Relaxed structures from a DFT study of the aqueous equilibrium [AsO2(OH)2]⁻ + H3PO4 ⇌ [As(HPO4)(OH)4]⁻; ligand, in any protonation state: phosphate

They can include metastable forms and fragments. Learned potentials proposed many of the starting structures.

A dissolved species (1 As, 5 H, 8 O and 1 P atoms, charge -1, singlet), relaxed in B3LYP-D4 in a continuum of water:
15
pbc="F F F"
As -0.88 0.571 0.341
O 1.944 -0.893 -1.69
P 1.476 -1.472 -0.251
O 0.821 -0.222 0.492
O 2.665 -1.916 0.535
O 0.382 -2.461 -0.573
O -0.198 1.744 -0.791
O -1.652 -0.891 -0.199
O -0.697 0.871 2.071
O -2.493 1.387 0.237
H 2.732 -0.327 -1.64
H 0.747 1.547 -0.919
H -0.955 -1.612 -0.356
H -1.496 1.328 2.39
H -2.398 2.346 0.354

A dissolved species (1 As, 3 H, 7 O and 1 P atoms, charge -1, singlet), relaxed in B3LYP-D4 in a continuum of water:
12
pbc="F F F"
As -0.611 -1.338 0.032
O 0.25 -0.2 1.056
P 0.41 1.425 0.852
O 0.593 2.012 2.201
O 1.815 1.55 0.085
O -0.714 1.866 -0.044
O 0.633 -1.67 -1.155
O -1.84 -0.386 -0.741
O -1.162 -2.643 0.843
H 1.782 1.273 -0.847
H -1.564 0.579 -0.613
H 0.407 -2.468 -1.669

A dissolved species (1 As, 7 H, 9 O and 1 P atoms, charge -1, singlet), relaxed in B3LYP-D4 in a continuum of water:
18
pbc="F F F"
As 0.169 -0.182 -0.918
O 1.157 -0.145 0.77
P 0.68 0.316 2.173
O 1.668 0.157 3.262
O 0.258 1.844 2.033
O -0.653 -0.496 2.472
O -0.653 1.405 -0.409
O -0.706 -0.267 -2.518
O -1.214 -1.078 -0.032
O 1.085 -1.734 -1.18
O 1.52 0.771 -1.659
H -0.187 1.955 1.145
H -1.059 -0.799 1.604
H -1.617 1.3 -0.462
H -1.56 -0.707 -2.379
H -1.069 -2.031 -0.157
H 0.91 -2.018 -2.092
H 1.272 1.709 -1.653

A dissolved species (1 As, 3 H, 7 O and 1 P atoms, charge -1, singlet), relaxed in B3LYP-D4 in a continuum of water:
12
pbc="F F F"
As 0.205 -0.67 1.572
O -0.373 -1.035 -0.136
P -0.768 0.009 -1.249
O -1.682 -0.527 -2.273
O -1.355 1.26 -0.501
O 0.665 0.415 -1.815
O -0.31 0.894 1.828
O -0.245 -1.948 2.494
O 1.951 -0.743 1.356
H -0.995 1.317 0.456
H 2.261 0.043 0.871
H 0.645 0.986 -2.603

A dissolved species (1 As, 7 H, 9 O and 1 P atoms, charge -1, singlet), relaxed in B3LYP-D4 in a continuum of water:
18
pbc="F F F"
As -0.404 -0.461 0.643
O -0.408 1.347 -0.043
P 0.48 1.957 -1.165
O 0.276 1.021 -2.431
O 1.99 1.775 -0.697
O 0.21 3.375 -1.481
O -0.549 -2.128 1.378
O -2.208 -0.229 0.786
O 1.424 -0.61 0.34
O -0.032 0.351 2.233
O -0.603 -1.079 -1.113
H 2.073 0.883 -0.257
H 0.32 -2.559 1.365
H -2.561 -0.956 1.323
H 1.568 -1.244 -0.382
H 0.039 -0.348 2.903
H -1.552 -1.218 -1.268
H -0.062 0.121 -2.132

A dissolved species (1 As, 5 H, 8 O and 1 P atoms, charge -1, singlet), relaxed in B3LYP-D4 in a continuum of water:
15
pbc="F F F"
As -0.974 -0.117 0.296
O 0.156 0.485 -1.24
P 1.659 0.141 -1.406
O 2.278 0.505 -2.699
O 1.784 -1.407 -1.102
O 2.42 0.907 -0.221
O -0.008 1.09 1.187
O -0.404 -1.69 0.177
O -2.163 -0.335 1.662
O -2.242 0.581 -0.712
H 0.95 -1.693 -0.568
H -3.085 0.482 -0.234
H 1.821 1.058 0.544
H -0.298 1.092 2.118
H -1.893 -1.1 2.197

A dissolved species (1 As, 7 H, 9 O and 1 P atoms, charge -1, singlet), relaxed in B3LYP-D4 in a continuum of water:
18
pbc="F F F"
As 0.049 -0.132 1.132
O -1.053 0.358 -2.261
P 0.371 -0.305 -2.031
O 0.873 0.203 -0.661
O 0.372 -1.784 -2.176
O 1.295 0.326 -3.156
O -1.576 0.323 0.301
O 0.299 1.646 1.476
O 1.74 -0.44 1.733
O -0.135 -1.894 0.738
O -0.764 -0.496 2.717
H -1.486 0.437 -1.355
H 0.085 -2.069 -0.197
H 1.325 1.299 -3.171
H -2.243 -0.337 0.552
H -0.487 2.125 1.168
H 2.147 0.411 1.963
H -0.811 0.327 3.229

A dissolved species with 12 outer waters (1 As, 29 H, 20 O and 1 P atoms, charge -1, singlet), relaxed in B3LYP-D4 in a continuum of water:
51
pbc="F F F"
As -1.184 0.847 -0.618
O 1.803 -0.388 -2.339
P 0.994 -1.34 -1.33
O 0.244 -0.36 -0.348
O 1.971 -2.129 -0.489
O -0.006 -2.109 -2.152
O -0.03 2.143 -0.912
O -1.873 -0.164 -1.87
O -1.581 0.517 1.051
O -2.559 1.984 -0.944
H 2.258 0.352 -1.849
H 0.913 1.87 -0.752
H -1.306 -0.965 -2.044
H -2.149 1.246 1.478
H -2.432 2.822 -0.453
O 4.323 -3.028 -1.669
H 3.505 -2.736 -1.206
H 4.239 -2.603 -2.547
O -1.399 -3.72 -0.242
H -0.994 -3.201 -0.969
H -0.667 -3.811 0.401
O -1.488 4.166 0.567
H -1.478 5.099 0.309
H -0.696 3.765 0.16
O 1.012 -3.813 1.381
H 1.387 -3.234 0.666
H 1.369 -4.696 1.201
O -2.824 2.423 2.316
H -2.445 3.185 1.831
H -3.798 2.448 2.142
O -5.086 1.026 -0.57
H -4.172 1.354 -0.755
H -5.614 1.298 -1.335
O 2.805 -2.624 3.26
H 2.158 -3.084 2.682
H 3.017 -1.813 2.761
O 2.621 1.515 -0.641
H 2.862 0.973 0.155
H 3.31 2.187 -0.75
O -5.512 2.313 1.793
H -5.918 3.177 1.628
H -5.46 1.876 0.904
O 2.933 -0.29 1.404
H 2.106 -0.023 1.876
H 2.644 -0.99 0.775
O 3.67 -1.624 -4.067
H 3.006 -1.132 -3.537
H 4.305 -0.95 -4.354
O 0.644 0.441 2.756
H -0.121 0.458 2.137
H 0.694 1.342 3.11

A dissolved species with 12 outer waters (1 As, 27 H, 19 O and 1 P atoms, charge -1, singlet), relaxed in B3LYP-D4 in a continuum of water:
48
pbc="F F F"
As -1.304 -0.712 -0.405
O -0.645 0.557 0.59
P 0.34 1.843 0.389
O 0.008 2.758 1.524
O 1.784 1.236 0.648
O 0.215 2.357 -1.016
O -0.054 -1.086 -1.536
O -2.665 -0.078 -1.24
O -1.749 -1.963 0.579
H 2.147 0.642 -0.102
H -2.375 0.682 -1.882
H -0.304 -1.901 -2.115
O 1.861 1.676 -3.054
H 2.386 2.425 -3.372
H 1.303 2.023 -2.311
O 2.588 -0.296 -1.273
H 2.558 0.355 -2.012
H 1.73 -0.764 -1.363
O 1.731 -0.493 2.912
H 2.591 -0.492 3.358
H 1.859 0.068 2.119
O -1.825 1.811 -2.737
H -1.118 2.114 -2.115
H -1.321 1.366 -3.462
O 1.943 4.333 2.796
H 1.903 3.96 3.703
H 1.287 3.799 2.297
O 0.463 -3.595 1.093
H 0.653 -3.983 0.226
H -0.31 -3.01 0.929
O -0.724 -3.127 -2.939
H -1.316 -3.611 -2.303
H 0.028 -3.718 -3.099
O -0.057 1.396 3.966
H -0.129 1.917 3.134
H 0.539 0.656 3.708
O -2.384 -4.13 -1.046
H -2.068 -4.934 -0.608
H -2.209 -3.403 -0.404
O -0.164 0.561 -4.567
H 0.633 0.923 -4.11
H -0.173 -0.381 -4.34
O 1.599 3.095 5.332
H 0.999 2.43 4.906
H 2.379 2.589 5.605
O -4.327 -1.877 1.57
H -3.414 -1.881 1.198
H -4.89 -2.14 0.827
